Relaxed structures from a DFT study of Ga on Al's site at the threading mixed (a+c) dislocation in AlN (P63mc)

They can include metastable forms and reference structures, such as a clean host or a free molecule. Learned potentials proposed many of the starting structures, and made any amorphous part.

The defect in the perfect supercell (Al335GaN336, charge -2), relaxed in r2SCAN:
672
Lattice="17.088 -18.8346 0 20.1949 18.8346 0 0 0 9.9566" pbc="T T T"
Ga 16.728 -16.835 0.083
N 15.532 -14.318 1.917
N 18.649 -14.34 1.863
N 21.76 -14.343 1.878
N 10.864 -11.654 1.879
N 23.311 -11.654 1.884
N 13.969 -11.644 1.874
N 17.092 -11.645 1.87
N 20.211 -11.645 1.88
N 9.314 -8.965 1.884
N 12.421 -8.962 1.882
N 15.532 -8.963 1.882
N 18.645 -8.962 1.881
N 21.756 -8.96 1.885
N 24.86 -8.966 1.886
N 7.763 -6.277 1.887
N 10.87 -6.276 1.886
N 13.978 -6.276 1.886
N 17.087 -6.275 1.885
N 20.196 -6.274 1.886
N 23.304 -6.274 1.887
N 26.409 -6.278 1.887
N 29.514 -6.283 1.885
N 6.211 -3.589 1.887
N 9.318 -3.587 1.888
N 12.425 -3.587 1.888
N 15.532 -3.587 1.888
N 18.64 -3.587 1.888
N 21.747 -3.587 1.888
N 24.855 -3.587 1.887
N 27.96 -3.59 1.885
N 31.065 -3.597 1.881
N 1.562 -0.912 1.877
N 4.661 -0.899 1.887
N 7.766 -0.898 1.887
N 10.872 -0.898 1.889
N 13.979 -0.899 1.889
N 17.086 -0.899 1.889
N 20.193 -0.898 1.889
N 23.299 -0.898 1.888
N 26.405 -0.898 1.885
N 29.51 -0.9 1.882
N 32.611 -0.91 1.869
N 35.724 -0.91 1.862
N 3.123 1.791 1.877
N 6.221 1.795 1.884
N 9.323 1.792 1.887
N 12.427 1.791 1.889
N 15.533 1.79 1.89
N 18.639 1.79 1.889
N 21.745 1.791 1.888
N 24.85 1.792 1.886
N 27.952 1.793 1.882
N 31.049 1.794 1.874
N 34.145 1.778 1.918
N 7.774 4.486 1.886
N 10.876 4.482 1.888
N 13.981 4.48 1.889
N 17.086 4.479 1.889
N 20.192 4.48 1.889
N 23.297 4.481 1.887
N 26.401 4.484 1.884
N 29.504 4.488 1.879
N 32.612 4.489 1.863
N 9.325 7.175 1.887
N 12.428 7.171 1.888
N 15.533 7.168 1.889
N 18.639 7.168 1.888
N 21.745 7.17 1.888
N 24.85 7.173 1.886
N 27.955 7.177 1.883
N 10.875 9.864 1.887
N 13.979 9.857 1.887
N 17.086 9.855 1.887
N 20.193 9.856 1.887
N 23.299 9.86 1.887
N 26.404 9.865 1.886
N 15.53 12.542 1.885
N 18.639 12.542 1.883
N 21.747 12.546 1.885
N 24.853 12.552 1.886
N 17.082 15.223 1.879
N 20.193 15.23 1.878
N 23.301 15.237 1.883
N 17.142 -17.073 2.128
Al 13.99 -15.254 2.449
Al 18.639 -12.552 2.449
Al 34.171 -1.797 2.448
Al 17.081 -15.252 2.475
Al 20.189 -15.253 2.452
Al 12.431 -12.56 2.457
Al 21.748 -12.556 2.47
Al 15.532 -12.546 2.455
Al 10.873 -9.868 2.471
Al 13.977 -9.869 2.468
Al 17.088 -9.87 2.466
Al 20.196 -9.863 2.472
Al 23.302 -9.865 2.474
Al 26.408 -9.867 2.476
Al 9.317 -7.175 2.475
Al 12.424 -7.177 2.474
Al 15.532 -7.18 2.473
Al 18.64 -7.178 2.473
Al 21.749 -7.173 2.475
Al 24.856 -7.174 2.476
Al 27.962 -7.176 2.476
Al 4.654 -4.484 2.475
Al 7.761 -4.483 2.476
Al 10.869 -4.486 2.477
Al 13.977 -4.488 2.476
Al 17.085 -4.488 2.476
Al 20.194 -4.486 2.477
Al 23.303 -4.483 2.477
Al 26.411 -4.483 2.475
Al 29.517 -4.485 2.473
Al 3.099 -1.797 2.47
Al 6.205 -1.792 2.476
Al 9.314 -1.794 2.477
Al 12.423 -1.796 2.478
Al 15.531 -1.797 2.478
Al 18.639 -1.797 2.478
Al 21.748 -1.795 2.477
Al 24.857 -1.793 2.476
Al 27.966 -1.793 2.473
Al 31.073 -1.795 2.466
Al 1.587 0.876 2.502
Al 4.657 0.901 2.47
Al 7.761 0.897 2.476
Al 10.869 0.895 2.478
Al 13.978 0.893 2.479
Al 17.086 0.893 2.479
Al 20.194 0.894 2.478
Al 23.302 0.895 2.477
Al 26.41 0.897 2.474
Al 29.516 0.899 2.468
Al 32.611 0.891 2.455
Al 35.729 0.905 2.474
Al 6.21 3.588 2.472
Al 9.318 3.585 2.477
Al 12.425 3.584 2.478
Al 15.532 3.584 2.479
Al 18.64 3.584 2.479
Al 21.748 3.585 2.478
Al 24.855 3.586 2.475
Al 27.964 3.587 2.471
Al 31.073 3.584 2.457
Al 7.766 6.277 2.475
Al 10.872 6.275 2.477
Al 13.979 6.274 2.478
Al 17.087 6.274 2.478
Al 20.194 6.275 2.478
Al 23.301 6.276 2.476
Al 26.409 6.277 2.474
Al 29.516 6.277 2.469
Al 12.426 8.965 2.477
Al 15.533 8.965 2.477
Al 18.64 8.965 2.477
Al 21.747 8.966 2.476
Al 24.854 8.967 2.475
Al 27.961 8.968 2.474
Al 13.979 11.655 2.475
Al 17.086 11.655 2.474
Al 20.193 11.656 2.474
Al 23.299 11.658 2.475
Al 26.405 11.659 2.475
Al 15.532 14.345 2.472
Al 18.64 14.347 2.469
Al 21.744 14.349 2.472
Al 20.196 17.046 2.451
N 20.213 -15.252 4.349
N 13.966 -15.24 4.346
N 18.649 -12.533 4.345
N 34.159 -1.815 4.344
N 20.207 17.025 4.348
N 17.097 -15.214 4.376
N 21.755 -12.552 4.369
N 12.422 -12.546 4.356
N 15.532 -12.527 4.357
N 10.868 -9.86 4.37
N 13.976 -9.856 4.369
N 17.09 -9.857 4.369
N 20.2 -9.854 4.371
N 23.306 -9.862 4.374
N 26.41 -9.866 4.376
N 9.316 -7.173 4.375
N 12.423 -7.171 4.374
N 15.533 -7.171 4.373
N 18.642 -7.17 4.374
N 21.751 -7.169 4.375
N 24.856 -7.173 4.376
N 27.961 -7.178 4.376
N 4.66 -4.491 4.375
N 7.764 -4.485 4.376
N 10.871 -4.483 4.377
N 13.978 -4.483 4.377
N 17.086 -4.483 4.376
N 20.194 -4.482 4.377
N 23.302 -4.482 4.376
N 26.407 -4.485 4.375
N 29.511 -4.49 4.373
N 3.112 -1.807 4.373
N 6.213 -1.796 4.377
N 9.319 -1.794 4.377
N 12.425 -1.794 4.378
N 15.532 -1.794 4.378
N 18.639 -1.794 4.378
N 21.746 -1.794 4.377
N 24.853 -1.794 4.376
N 27.958 -1.796 4.373
N 31.062 -1.803 4.368
N 1.601 0.867 4.403
N 4.672 0.895 4.374
N 7.771 0.896 4.376
N 10.874 0.895 4.378
N 13.98 0.895 4.379
N 17.086 0.894 4.379
N 20.192 0.895 4.378
N 23.298 0.895 4.377
N 26.403 0.895 4.374
N 29.505 0.894 4.369
N 32.594 0.882 4.357
N 35.705 0.871 4.376
N 6.222 3.588 4.372
N 9.324 3.586 4.376
N 12.428 3.584 4.378
N 15.533 3.583 4.379
N 18.639 3.584 4.378
N 21.745 3.584 4.377
N 24.85 3.586 4.375
N 27.954 3.586 4.37
N 31.056 3.585 4.356
N 7.772 6.279 4.374
N 10.875 6.275 4.377
N 13.98 6.273 4.378
N 17.086 6.272 4.378
N 20.193 6.273 4.378
N 23.299 6.275 4.376
N 26.404 6.277 4.373
N 29.509 6.28 4.368
N 12.426 8.964 4.377
N 15.532 8.961 4.377
N 18.639 8.961 4.376
N 21.746 8.963 4.376
N 24.852 8.966 4.375
N 27.958 8.969 4.373
N 17.085 11.649 4.373
N 13.977 11.651 4.375
N 20.193 11.65 4.374
N 23.301 11.653 4.375
N 26.406 11.657 4.375
N 15.526 14.336 4.37
N 18.639 14.338 4.368
N 21.75 14.339 4.371
Al 17.094 -17.046 4.887
Al 15.526 -14.338 4.923
Al 18.657 -14.338 4.922
Al 35.726 -0.92 4.921
Al 34.16 1.793 4.922
Al 32.619 4.486 4.936
Al 21.745 -14.352 4.956
Al 10.876 -11.662 4.956
Al 13.983 -11.662 4.96
Al 17.086 -11.664 4.958
Al 20.193 -11.658 4.955
Al 23.3 -11.66 4.962
Al 9.319 -8.97 4.962
Al 12.426 -8.971 4.962
Al 15.533 -8.975 4.96
Al 18.639 -8.972 4.961
Al 21.749 -8.967 4.963
Al 24.855 -8.969 4.965
Al 7.763 -6.278 4.965
Al 10.871 -6.28 4.965
Al 13.979 -6.282 4.964
Al 17.085 -6.282 4.964
Al 20.193 -6.28 4.965
Al 23.302 -6.277 4.965
Al 26.41 -6.278 4.965
Al 29.516 -6.279 4.964
Al 6.207 -3.586 4.965
Al 9.315 -3.588 4.966
Al 12.424 -3.59 4.966
Al 15.531 -3.591 4.966
Al 18.639 -3.591 4.966
Al 21.748 -3.589 4.966
Al 24.857 -3.587 4.965
Al 27.965 -3.586 4.963
Al 31.07 -3.587 4.961
Al 1.553 -0.902 4.977
Al 4.65 -0.894 4.965
Al 7.759 -0.897 4.966
Al 10.869 -0.899 4.967
Al 13.977 -0.9 4.967
Al 17.085 -0.901 4.968
Al 20.194 -0.9 4.967
Al 23.303 -0.898 4.966
Al 26.412 -0.897 4.964
Al 29.521 -0.896 4.96
Al 32.626 -0.895 4.957
Al 3.109 1.793 4.977
Al 6.209 1.793 4.965
Al 9.316 1.792 4.967
Al 12.424 1.791 4.968
Al 15.532 1.79 4.968
Al 18.64 1.79 4.968
Al 21.748 1.791 4.967
Al 24.856 1.792 4.965
Al 27.965 1.793 4.962
Al 31.072 1.791 4.96
Al 7.765 4.483 4.964
Al 10.872 4.482 4.967
Al 13.979 4.481 4.968
Al 17.086 4.481 4.968
Al 20.194 4.481 4.967
Al 23.302 4.482 4.966
Al 26.41 4.483 4.963
Al 29.518 4.482 4.956
Al 9.319 7.174 4.965
Al 12.426 7.172 4.967
Al 15.533 7.171 4.967
Al 18.64 7.172 4.967
Al 21.748 7.172 4.966
Al 24.855 7.173 4.965
Al 27.963 7.173 4.961
Al 10.874 9.865 4.966
Al 13.979 9.862 4.966
Al 17.087 9.862 4.965
Al 20.194 9.863 4.965
Al 23.301 9.864 4.965
Al 26.407 9.865 4.964
Al 15.533 12.552 4.963
Al 18.64 12.554 4.962
Al 21.746 12.555 4.963
Al 24.852 12.556 4.965
Al 17.085 15.245 4.955
Al 20.193 15.248 4.955
Al 23.298 15.247 4.964
N 17.072 -17.033 6.796
N 15.513 -14.339 6.801
N 18.695 -14.321 6.787
N 35.731 -0.961 6.786
N 34.154 1.804 6.801
N 32.594 4.5 6.822
N 21.765 -14.343 6.854
N 10.864 -11.652 6.854
N 13.978 -11.658 6.858
N 17.089 -11.662 6.859
N 23.31 -11.653 6.861
N 20.206 -11.646 6.853
N 9.315 -8.965 6.862
N 12.424 -8.966 6.861
N 15.533 -8.967 6.859
N 18.642 -8.965 6.861
N 21.755 -8.96 6.861
N 24.859 -8.966 6.864
N 7.763 -6.277 6.865
N 10.871 -6.277 6.865
N 13.979 -6.277 6.864
N 17.086 -6.277 6.864
N 20.195 -6.276 6.865
N 23.304 -6.274 6.864
N 26.409 -6.278 6.865
N 29.514 -6.282 6.864
N 6.21 -3.587 6.865
N 9.317 -3.587 6.866
N 12.425 -3.588 6.866
N 15.532 -3.588 6.866
N 18.639 -3.587 6.866
N 21.747 -3.587 6.866
N 24.855 -3.587 6.865
N 27.961 -3.589 6.863
N 31.066 -3.592 6.861
N 1.543 -0.9 6.872
N 4.654 -0.895 6.865
N 7.764 -0.898 6.866
N 10.872 -0.899 6.867
N 13.979 -0.899 6.867
N 17.086 -0.899 6.867
N 20.193 -0.898 6.867
N 23.3 -0.898 6.866
N 26.407 -0.898 6.864
N 29.514 -0.899 6.859
N 32.624 -0.899 6.858
N 3.102 1.801 6.872
N 6.212 1.794 6.865
N 9.32 1.792 6.867
N 12.426 1.791 6.868
N 15.533 1.79 6.868
N 18.639 1.79 6.868
N 21.745 1.791 6.867
N 24.852 1.792 6.865
N 27.958 1.793 6.861
N 31.066 1.793 6.858
N 7.774 4.486 6.863
N 10.876 4.482 6.866
N 13.981 4.48 6.867
N 17.086 4.479 6.868
N 20.192 4.48 6.867
N 23.297 4.481 6.865
N 26.402 4.484 6.862
N 29.503 4.487 6.854
N 9.325 7.175 6.865
N 12.428 7.171 6.866
N 15.533 7.168 6.867
N 18.639 7.168 6.866
N 21.745 7.17 6.866
N 24.851 7.173 6.864
N 27.955 7.177 6.861
N 10.875 9.864 6.865
N 13.979 9.858 6.865
N 17.086 9.856 6.865
N 20.193 9.857 6.864
N 23.299 9.86 6.865
N 26.404 9.866 6.864
N 15.53 12.543 6.861
N 18.639 12.542 6.86
N 21.748 12.546 6.862
N 24.852 12.555 6.865
N 17.081 15.228 6.852
N 20.195 15.226 6.854
N 23.299 15.245 6.864
Al 13.969 -15.242 7.404
Al 17.107 -15.215 7.353
Al 20.192 -15.238 7.444
Al 12.427 -12.561 7.442
Al 18.644 -12.564 7.448
Al 21.747 -12.555 7.446
Al 10.873 -9.868 7.449
Al 20.196 -9.865 7.449
Al 34.184 -1.795 7.448
Al 35.71 0.861 7.352
Al 27.964 3.587 7.449
Al 31.072 3.588 7.442
Al 29.516 6.277 7.446
Al 15.534 14.346 7.448
Al 18.638 14.347 7.445
Al 20.184 17.036 7.443
Al 15.535 -12.588 7.472
Al 13.981 -9.877 7.451
Al 17.085 -9.879 7.451
Al 23.302 -9.864 7.452
Al 26.408 -9.866 7.454
Al 9.317 -7.175 7.453
Al 12.425 -7.18 7.453
Al 15.532 -7.183 7.452
Al 18.639 -7.18 7.453
Al 21.749 -7.173 7.453
Al 24.856 -7.174 7.454
Al 27.963 -7.175 7.454
Al 4.652 -4.48 7.455
Al 7.759 -4.482 7.455
Al 10.869 -4.486 7.455
Al 13.977 -4.489 7.455
Al 17.085 -4.489 7.455
Al 20.193 -4.487 7.455
Al 23.303 -4.483 7.455
Al 26.411 -4.483 7.454
Al 29.519 -4.483 7.452
Al 3.088 -1.782 7.461
Al 6.199 -1.788 7.455
Al 9.312 -1.794 7.456
Al 12.422 -1.797 7.456
Al 15.531 -1.798 7.456
Al 18.64 -1.797 7.456
Al 21.748 -1.795 7.456
Al 24.858 -1.793 7.454
Al 27.969 -1.791 7.452
Al 31.08 -1.788 7.45
Al 1.501 0.925 7.479
Al 4.638 0.904 7.461
Al 7.756 0.897 7.456
Al 10.868 0.895 7.456
Al 13.977 0.893 7.457
Al 17.086 0.893 7.457
Al 20.194 0.894 7.457
Al 23.303 0.895 7.455
Al 26.413 0.897 7.453
Al 29.526 0.899 7.451
Al 32.65 0.91 7.472
Al 6.211 3.588 7.451
Al 9.318 3.585 7.455
Al 12.425 3.584 7.457
Al 15.532 3.584 7.457
Al 18.64 3.584 7.457
Al 21.748 3.585 7.456
Al 24.856 3.586 7.454
Al 7.766 6.277 7.452
Al 10.872 6.275 7.455
Al 13.979 6.274 7.456
Al 17.087 6.274 7.456
Al 20.194 6.275 7.456
Al 23.301 6.276 7.455
Al 26.409 6.276 7.452
Al 12.426 8.966 7.455
Al 15.533 8.965 7.455
Al 18.64 8.965 7.455
Al 21.747 8.966 7.454
Al 24.854 8.967 7.454
Al 27.961 8.968 7.452
Al 13.979 11.655 7.453
Al 17.086 11.655 7.452
Al 20.193 11.657 7.452
Al 23.3 11.658 7.454
Al 26.405 11.661 7.454
Al 21.745 14.348 7.45
N 17.206 -15.005 9.156
N 35.575 0.669 9.154
N 13.905 -15.205 9.267
N 20.227 -15.229 9.342
N 12.406 -12.538 9.34
N 18.685 -12.491 9.345
N 21.766 -12.544 9.346
N 10.864 -9.856 9.349
N 13.976 -9.863 9.348
N 17.086 -9.862 9.347
N 20.21 -9.838 9.347
N 34.14 -1.868 9.344
N 31.065 -1.797 9.347
N 29.511 0.897 9.348
N 6.228 3.59 9.35
N 27.949 3.588 9.349
N 31.041 3.594 9.34
N 29.503 6.283 9.347
N 15.518 14.319 9.347
N 18.638 14.325 9.346
N 21.751 14.333 9.349
N 20.194 17 9.342
N 15.523 -12.578 9.361
N 23.309 -9.858 9.352
N 26.412 -9.866 9.354
N 9.315 -7.171 9.353
N 12.423 -7.172 9.352
N 15.532 -7.173 9.352
N 18.641 -7.17 9.352
N 21.753 -7.163 9.353
N 24.857 -7.172 9.354
N 27.961 -7.177 9.354
N 4.655 -4.485 9.354
N 7.762 -4.482 9.355
N 10.87 -4.483 9.355
N 13.978 -4.484 9.355
N 17.086 -4.483 9.355
N 20.194 -4.482 9.355
N 23.303 -4.48 9.354
N 26.408 -4.484 9.354
N 29.512 -4.489 9.352
N 3.093 -1.79 9.356
N 6.206 -1.791 9.355
N 9.316 -1.793 9.356
N 12.424 -1.794 9.356
N 15.532 -1.795 9.356
N 18.639 -1.794 9.356
N 21.747 -1.793 9.355
N 24.854 -1.793 9.354
N 27.96 -1.795 9.352
N 1.503 0.924 9.36
N 4.648 0.903 9.356
N 7.764 0.897 9.355
N 10.872 0.895 9.356
N 13.979 0.894 9.357
N 17.086 0.894 9.357
N 20.192 0.895 9.356
N 23.299 0.895 9.355
N 26.405 0.896 9.352
N 32.635 0.915 9.361
N 9.326 3.586 9.354
N 12.428 3.584 9.356
N 15.534 3.583 9.357
N 18.639 3.583 9.357
N 21.745 3.584 9.356
N 24.849 3.586 9.353
N 7.776 6.28 9.352
N 10.876 6.275 9.355
N 13.98 6.272 9.356
N 17.086 6.272 9.356
N 20.193 6.272 9.356
N 23.298 6.274 9.354
N 26.402 6.278 9.352
N 12.426 8.962 9.355
N 15.532 8.96 9.355
N 18.64 8.96 9.354
N 21.747 8.962 9.354
N 24.852 8.966 9.354
N 27.956 8.972 9.352
N 13.974 11.645 9.353
N 17.084 11.644 9.352
N 20.195 11.646 9.352
N 23.302 11.652 9.353
N 26.404 11.66 9.354
Al 15.566 -14.532 9.948
Al 18.678 -14.3 9.906
Al 21.757 -14.346 9.936
Al 10.87 -11.656 9.935
Al 13.99 -11.684 9.929
Al 17.076 -11.687 9.922
Al 23.307 -11.656 9.94
Al 20.214 -11.633 9.937
Al 9.317 -8.967 9.941
Al 12.428 -8.976 9.938
Al 15.532 -8.98 9.937
Al 18.638 -8.976 9.937
Al 21.754 -8.959 9.941
Al 24.858 -8.967 9.943
Al 7.762 -6.276 9.943
Al 10.871 -6.28 9.942
Al 13.978 -6.284 9.942
Al 17.085 -6.284 9.942
Al 20.193 -6.28 9.942
Al 23.304 -6.274 9.943
Al 26.411 -6.276 9.943
Al 29.516 -6.278 9.942
Al 6.203 -3.582 9.943
Al 9.314 -3.587 9.944
Al 12.423 -3.591 9.944
Al 15.531 -3.592 9.944
Al 18.639 -3.591 9.944
Al 21.748 -3.589 9.944
Al 24.858 -3.586 9.943
Al 27.966 -3.585 9.941
Al 31.073 -3.584 9.936
Al 35.704 -0.957 9.905
Al 1.513 -0.85 9.93
Al 4.637 -0.886 9.942
Al 7.755 -0.895 9.944
Al 10.867 -0.899 9.945
Al 13.977 -0.901 9.946
Al 17.085 -0.901 9.946
Al 20.194 -0.9 9.945
Al 23.303 -0.898 9.944
Al 26.413 -0.896 9.942
Al 29.525 -0.892 9.937
Al 32.64 -0.875 9.922
Al 3.044 1.802 9.93
Al 6.195 1.795 9.94
Al 9.312 1.792 9.944
Al 12.423 1.79 9.946
Al 15.531 1.79 9.946
Al 18.64 1.79 9.946
Al 21.748 1.791 9.945
Al 24.857 1.792 9.943
Al 27.969 1.794 9.938
Al 31.095 1.796 9.928
Al 34.35 1.855 9.949
Al 7.768 4.484 9.942
Al 10.872 4.481 9.945
Al 13.979 4.48 9.946
Al 17.086 4.48 9.946
Al 20.194 4.481 9.945
Al 23.301 4.482 9.944
Al 26.407 4.483 9.941
Al 29.511 4.485 9.935
Al 32.611 4.49 9.912
Al 9.322 7.174 9.943
Al 12.426 7.171 9.945
Al 15.533 7.17 9.945
Al 18.64 7.17 9.945
Al 21.747 7.172 9.944
Al 24.854 7.173 9.943
Al 27.96 7.175 9.939
Al 10.874 9.865 9.944
Al 13.978 9.859 9.944
Al 17.086 9.859 9.944
Al 20.194 9.86 9.943
Al 23.301 9.863 9.943
Al 26.406 9.867 9.942
Al 15.528 12.543 9.941
Al 18.64 12.546 9.94
Al 21.747 12.552 9.941
Al 24.85 12.56 9.942
Al 17.074 15.214 9.937
Al 20.194 15.234 9.935
Al 23.289 15.258 9.939
